Relaxed structures from a DFT study of these cases:
- Hf in place of one Co atom 0.1 Å below the Co/Si-terminated CoSi(100) surface
- Hf in place of one Co atom 0.9 Å below the Co/Si-terminated CoSi(100) surface
- Hf in place of one Co atom 3.0 Å below the Co/Si-terminated CoSi(100) surface
- Hf in place of one Co atom 4.3 Å below the Co/Si-terminated CoSi(100) surface

They can include metastable forms, forms that only their symmetry keeps from distorting, and reference structures, such as a clean host or a free molecule. Many lattices were held, and may come from another functional. Learned potentials proposed many of the starting structures, and made any amorphous part.

A slab (39 Co, 1 Hf and 40 Si atoms), relaxed in rev-vdW-DF2 with the first 24 atoms held:
80
Lattice="8.833 0 0 0 8.833 0 0 0 23.3" pbc="T T F"
Co 3.776 1.568 5.5
Co 8.193 1.568 5.5
Co 3.776 5.985 5.5
Co 8.193 5.985 5.5
Si 2.903 3.722 5.555
Si 7.319 3.722 5.555
Si 2.903 8.139 5.555
Si 7.319 8.139 5.555
Si 1.514 1.514 6.374
Si 5.93 1.514 6.374
Co 0.64 3.776 6.428
Co 5.056 3.776 6.428
Si 1.514 5.93 6.374
Si 5.93 5.93 6.374
Co 0.64 8.193 6.428
Co 5.056 8.193 6.428
Co 2.848 2.848 7.708
Co 7.265 2.848 7.708
Co 2.848 7.265 7.708
Co 7.265 7.265 7.708
Si 3.722 0.695 7.763
Si 8.139 0.695 7.763
Si 3.722 5.111 7.763
Si 8.139 5.111 7.763
Co 1.576 0.633 8.633
Co 5.993 0.631 8.631
Si 0.688 2.894 8.564
Si 5.106 2.893 8.565
Co 1.573 5.047 8.634
Co 5.992 5.049 8.632
Si 0.688 7.307 8.566
Si 5.104 7.307 8.565
Co 3.778 1.554 9.919
Co 8.197 1.559 9.92
Co 3.774 5.968 9.924
Co 8.197 5.968 9.927
Si 2.904 3.711 9.97
Si 7.324 3.714 9.974
Si 2.9 8.12 9.971
Si 7.321 8.124 9.97
Si 1.513 1.508 10.782
Si 5.934 1.506 10.78
Co 0.649 3.77 10.844
Co 5.054 3.76 10.829
Si 1.511 5.914 10.798
Si 5.928 5.919 10.784
Co 0.642 8.174 10.829
Co 5.06 8.173 10.829
Co 2.846 2.841 12.12
Co 7.264 2.844 12.116
Co 2.824 7.24 12.123
Co 7.263 7.251 12.118
Si 3.726 0.667 12.169
Si 8.151 0.679 12.191
Si 3.71 5.088 12.204
Si 8.146 5.086 12.215
Co 1.581 0.644 12.99
Co 6.004 0.641 12.996
Si 0.711 2.895 13.016
Si 5.115 2.887 12.989
Co 5.974 5.07 13.008
Si 0.681 7.309 13.003
Si 5.117 7.312 12.995
Co 1.556 5.036 13.128
Co 3.758 1.539 14.278
Co 8.196 1.613 14.311
Co 3.76 6.016 14.311
Co 8.179 5.955 14.342
Si 2.929 3.691 14.471
Si 7.224 3.72 14.469
Si 2.914 8.183 14.521
Si 7.298 8.152 14.505
Co 5.076 3.773 15.123
Co 0.637 8.239 15.081
Co 5.118 8.201 15.116
Si 1.553 1.464 15.205
Si 5.904 1.573 15.179
Si 5.92 5.99 15.187
Si 1.588 6.225 15.253
Hf 0.608 3.888 15.777

A slab (39 Co, 1 Hf and 40 Si atoms), relaxed in rev-vdW-DF2 with the first 24 atoms held:
80
Lattice="8.833 0 0 0 8.833 0 0 0 23.3" pbc="T T F"
Co 3.776 1.568 5.5
Co 8.193 1.568 5.5
Co 3.776 5.985 5.5
Co 8.193 5.985 5.5
Si 2.903 3.722 5.555
Si 7.319 3.722 5.555
Si 2.903 8.139 5.555
Si 7.319 8.139 5.555
Si 1.514 1.514 6.374
Si 5.93 1.514 6.374
Co 0.64 3.776 6.428
Co 5.056 3.776 6.428
Si 1.514 5.93 6.374
Si 5.93 5.93 6.374
Co 0.64 8.193 6.428
Co 5.056 8.193 6.428
Co 2.848 2.848 7.708
Co 7.265 2.848 7.708
Co 2.848 7.265 7.708
Co 7.265 7.265 7.708
Si 3.722 0.695 7.763
Si 8.139 0.695 7.763
Si 3.722 5.111 7.763
Si 8.139 5.111 7.763
Co 1.572 0.629 8.63
Co 5.996 0.632 8.633
Si 0.688 2.898 8.571
Si 5.11 2.901 8.564
Co 1.572 5.047 8.635
Co 5.997 5.049 8.635
Si 0.689 7.302 8.565
Si 5.104 7.305 8.563
Co 3.786 1.557 9.898
Co 8.193 1.563 9.915
Co 3.78 5.965 9.928
Co 8.205 5.966 9.933
Si 2.902 3.712 9.968
Si 7.328 3.716 9.992
Si 2.903 8.123 9.97
Si 7.323 8.123 9.967
Si 1.504 1.498 10.776
Si 5.93 1.526 10.778
Co 5.051 3.773 10.833
Si 1.518 5.899 10.814
Si 5.929 5.917 10.796
Co 0.634 8.164 10.83
Co 5.067 8.18 10.808
Co 0.652 3.758 10.878
Co 2.854 2.789 12.087
Co 7.243 2.844 12.137
Co 2.84 7.242 12.111
Co 7.27 7.256 12.114
Si 3.751 0.682 12.17
Si 8.145 0.69 12.189
Si 8.156 5.072 12.229
Si 3.708 5.051 12.251
Co 1.605 0.61 12.963
Co 5.966 0.692 12.998
Si 5.049 2.899 13.017
Co 5.998 5.076 13.03
Si 0.69 7.309 13
Si 5.136 7.352 12.967
Si 0.797 2.86 13.101
Co 1.58 5.061 13.103
Co 8.066 1.596 14.312
Co 8.15 6.014 14.33
Co 3.822 6.065 14.293
Si 7.264 8.165 14.514
Si 7.295 3.785 14.556
Si 2.804 8.006 14.551
Hf 3.102 1.788 14.742
Co 5.036 3.833 15.086
Co 0.651 8.328 15.137
Co 5.015 8.307 15.058
Si 5.862 1.648 15.16
Co 0.704 3.647 15.22
Si 5.93 6.076 15.195
Si 2.837 4.346 15.298
Si 1.312 6.105 15.356
Si 0.657 1.548 16.024

A slab (39 Co, 1 Hf and 40 Si atoms), relaxed in rev-vdW-DF2 with the first 24 atoms held:
80
Lattice="8.833 0 0 0 8.833 0 0 0 23.3" pbc="T T F"
Co 3.776 1.568 5.5
Co 8.193 1.568 5.5
Co 3.776 5.985 5.5
Co 8.193 5.985 5.5
Si 2.903 3.722 5.555
Si 7.319 3.722 5.555
Si 2.903 8.139 5.555
Si 7.319 8.139 5.555
Si 1.514 1.514 6.374
Si 5.93 1.514 6.374
Co 0.64 3.776 6.428
Co 5.056 3.776 6.428
Si 1.514 5.93 6.374
Si 5.93 5.93 6.374
Co 0.64 8.193 6.428
Co 5.056 8.193 6.428
Co 2.848 2.848 7.708
Co 7.265 2.848 7.708
Co 2.848 7.265 7.708
Co 7.265 7.265 7.708
Si 3.722 0.695 7.763
Si 8.139 0.695 7.763
Si 3.722 5.111 7.763
Si 8.139 5.111 7.763
Co 1.567 0.61 8.644
Co 5.99 0.645 8.625
Si 0.693 2.895 8.555
Si 5.104 2.896 8.564
Co 1.557 5.053 8.643
Co 6.003 5.051 8.643
Si 0.68 7.299 8.581
Si 5.106 7.306 8.561
Co 3.788 1.537 9.921
Co 8.207 1.585 9.9
Co 3.787 5.958 9.91
Si 2.92 8.121 9.934
Si 7.301 8.121 9.93
Si 2.911 3.702 9.966
Si 7.315 3.715 9.98
Co 8.187 5.982 10.011
Si 1.551 1.48 10.773
Si 5.937 1.501 10.793
Co 0.668 3.712 10.841
Co 5.054 3.752 10.832
Si 1.493 5.882 10.812
Si 5.922 5.914 10.809
Co 0.556 8.158 10.948
Co 5.108 8.161 10.866
Co 2.864 7.236 12.002
Si 8.247 0.943 12.138
Co 2.849 2.832 12.126
Si 3.73 0.697 12.187
Co 7.21 2.883 12.163
Si 8.186 4.936 12.235
Si 3.729 5.073 12.211
Hf 7.333 7.409 12.588
Co 1.61 0.622 13.017
Co 5.984 0.676 13.004
Si 5.075 2.92 13.028
Co 5.991 5.098 13.027
Si 0.751 2.863 13.089
Co 1.618 4.985 13.071
Si 4.822 7.344 13.065
Si 1.053 7.206 13.195
Co 8.132 1.495 14.337
Co 3.738 1.556 14.333
Co 8.226 5.891 14.362
Co 3.669 5.954 14.402
Si 2.901 3.703 14.64
Si 7.32 3.691 14.614
Si 2.883 8.203 14.874
Co 5.115 3.792 15.137
Si 5.914 6.028 15.14
Co 0.645 8.166 15.137
Co 5.109 8.197 15.123
Si 1.486 1.517 15.234
Si 5.887 1.586 15.186
Co 0.692 3.682 15.204
Si 1.481 5.893 15.35
Si 7.298 8.239 15.361

A slab (39 Co, 1 Hf and 40 Si atoms), relaxed in rev-vdW-DF2 with the first 24 atoms held:
80
Lattice="8.833 0 0 0 8.833 0 0 0 23.3" pbc="T T F"
Co 3.776 1.568 5.5
Co 8.193 1.568 5.5
Co 3.776 5.985 5.5
Co 8.193 5.985 5.5
Si 2.903 3.722 5.555
Si 7.319 3.722 5.555
Si 2.903 8.139 5.555
Si 7.319 8.139 5.555
Si 1.514 1.514 6.374
Si 5.93 1.514 6.374
Co 0.64 3.776 6.428
Co 5.056 3.776 6.428
Si 1.514 5.93 6.374
Si 5.93 5.93 6.374
Co 0.64 8.193 6.428
Co 5.056 8.193 6.428
Co 2.848 2.848 7.708
Co 7.265 2.848 7.708
Co 2.848 7.265 7.708
Co 7.265 7.265 7.708
Si 3.722 0.695 7.763
Si 8.139 0.695 7.763
Si 3.722 5.111 7.763
Si 8.139 5.111 7.763
Si 5.101 7.234 8.426
Si 0.694 7.286 8.547
Co 1.532 0.671 8.625
Si 0.695 2.912 8.575
Si 5.083 2.888 8.565
Co 5.982 5.014 8.625
Co 1.605 5.062 8.667
Co 5.991 0.595 8.757
Si 7.514 8.128 9.91
Co 3.772 1.526 9.964
Co 8.213 1.586 9.952
Si 2.88 3.722 10.016
Si 7.363 3.714 9.972
Co 8.238 5.938 9.955
Co 3.83 6.068 9.974
Si 2.694 8.149 9.972
Si 5.962 1.734 10.84
Si 6.056 5.717 10.828
Si 1.5 1.543 10.861
Co 0.647 3.788 10.886
Co 4.994 3.779 10.88
Si 1.524 5.929 10.863
Co 0.636 8.197 10.942
Hf 5.068 8.16 10.924
Co 7.169 7.276 12.128
Co 2.813 2.921 12.206
Co 7.264 2.93 12.222
Co 2.856 7.306 12.195
Si 8.087 0.716 12.259
Si 8.162 5.129 12.295
Si 3.746 5.174 12.297
Si 3.62 0.801 12.389
Co 1.504 0.71 13.127
Co 5.953 0.685 13.079
Si 0.673 2.956 13.087
Si 5.08 2.957 13.114
Co 1.572 5.137 13.105
Co 5.983 5.12 13.138
Si 0.675 7.369 13.11
Si 5.118 7.328 13.369
Co 8.099 1.634 14.393
Co 8.107 6.077 14.386
Co 3.695 1.647 14.476
Co 3.671 6.015 14.473
Si 2.859 3.798 14.646
Si 7.271 3.803 14.644
Si 2.867 8.235 14.699
Si 7.269 8.251 14.735
Co 5.063 3.843 15.23
Co 0.638 3.861 15.187
Co 0.648 8.274 15.212
Si 1.416 1.654 15.287
Si 5.87 1.661 15.327
Si 1.422 6.072 15.28
Co 5.076 8.29 15.348
Si 5.867 6.027 15.401
